Relaxed crystal structures

ScZr2Al (P4/mmm), relaxed in r2SCAN:
{"group": "P4/mmm", "cell": {"a": 4.377, "c": 4.381}, "sites": [["Al", "1a", 0, 0, 0], ["Sc", "1c", 0.5, 0.5, 0], ["Zr", "2e", 0, 0.5, 0.5]]}

ScZr7Al6 (P-6m2), relaxed in r2SCAN:
{"group": "P-6m2", "cell": {"a": 5.447, "c": 10.765}, "sites": [["Sc", "1c", "1/3", "2/3", 0], ["Zr", "1e", "2/3", "1/3", 0], ["Zr", "1d", "1/3", "2/3", 0.5], ["Zr", "1f", "2/3", "1/3", 0.5], ["Zr", "2g", 0, 0, 0.1198], ["Zr", "2g", 0, 0, 0.3799], ["Al", "6n", 0.5008, 0.4992, 0.2512]]}

ScHfVAl3 (R3m), relaxed in r2SCAN:
{"group": "R3m", "cell": {"a": 5.341, "c": 12.911}, "sites": [["V", "3a", 0, 0, 0], ["Sc", "3a", 0, 0, 0.3743], ["Hf", "3a", 0, 0, 0.6282], ["Al", "9b", 0.4997, 0.5003, 0.5002]]}

ScZrNbAl3 (R3m), relaxed in r2SCAN:
{"group": "R3m", "cell": {"a": 5.421, "c": 13.344}, "sites": [["Nb", "3a", 0, 0, 0], ["Sc", "3a", 0, 0, 0.3724], ["Zr", "3a", 0, 0, 0.629], ["Al", "9b", 0.4994, 0.5006, 0.4997]]}

Sc4ZrNb3Al6 (P6mm), relaxed in r2SCAN:
{"group": "P6mm", "cell": {"a": 5.338, "c": 10.545}, "sites": [["Sc", "2b", "1/3", "2/3", 0], ["Sc", "2b", "1/3", "2/3", 0.5036], ["Zr", "1a", 0, 0, 0.1191], ["Nb", "1a", 0, 0, 0.3884], ["Nb", "1a", 0, 0, 0.6187], ["Nb", "1a", 0, 0, 0.8784], ["Al", "3c", 0.5, 0, 0.2563], ["Al", "3c", 0.5, 0, 0.7518]]}

Sc2WAl3 (R-3m), relaxed in r2SCAN:
{"group": "R-3m", "cell": {"a": 5.37, "c": 13.005}, "sites": [["W", "3a", 0, 0, 0], ["Sc", "6c", 0, 0, 0.371], ["Al", "9d", 0.5, 0, 0.5]]}

Sc2WAl3 (P4332), relaxed in r2SCAN:
{"group": "P4_332", "cell": {"a": 7.576}, "sites": [["W", "4b", 0.625, 0.625, 0.625], ["Sc", "8c", 0.0063, 0.0063, 0.0063], ["Al", "12d", 0.125, 0.3686, 0.8814]]}

Sc2AuAl3 (P4332), no spin, relaxed in r2SCAN:
{"group": "P4_332", "cell": {"a": 7.534}, "sites": [["Au", "4b", 0.625, 0.625, 0.625], ["Sc", "8c", -0.0047, -0.0047, -0.0047], ["Al", "12d", 0.125, 0.3724, 0.8776]]}

Sc2AuAl3 (R-3m), no spin, relaxed in r2SCAN:
{"group": "R-3m", "cell": {"a": 5.367, "c": 12.898}, "sites": [["Au", "3a", 0, 0, 0], ["Sc", "6c", 0, 0, 0.3758], ["Al", "9d", 0.5, 0, 0.5]]}

Sc2WAl3 (P4/mmm), relaxed in r2SCAN:
{"group": "P4/mmm", "cell": {"a": 3.395, "c": 9.194}, "sites": [["W", "1a", 0, 0, 0], ["Al", "2h", 0.5, 0.5, 0.139], ["Sc", "2g", 0, 0, 0.3199], ["Al", "1d", 0.5, 0.5, 0.5]]}

Sc2WAl3 (Cmcm), relaxed in r2SCAN:
{"group": "Cmcm", "cell": {"a": 5.379, "b": 9.203, "c": 8.742}, "sites": [["Sc", "8f", 0, 0.3291, 0.0656], ["W", "4c", 0, 0.8361, 0.25], ["Al", "4a", 0, 0, 0], ["Al", "8g", 0.2582, 0.0885, 0.25]]}
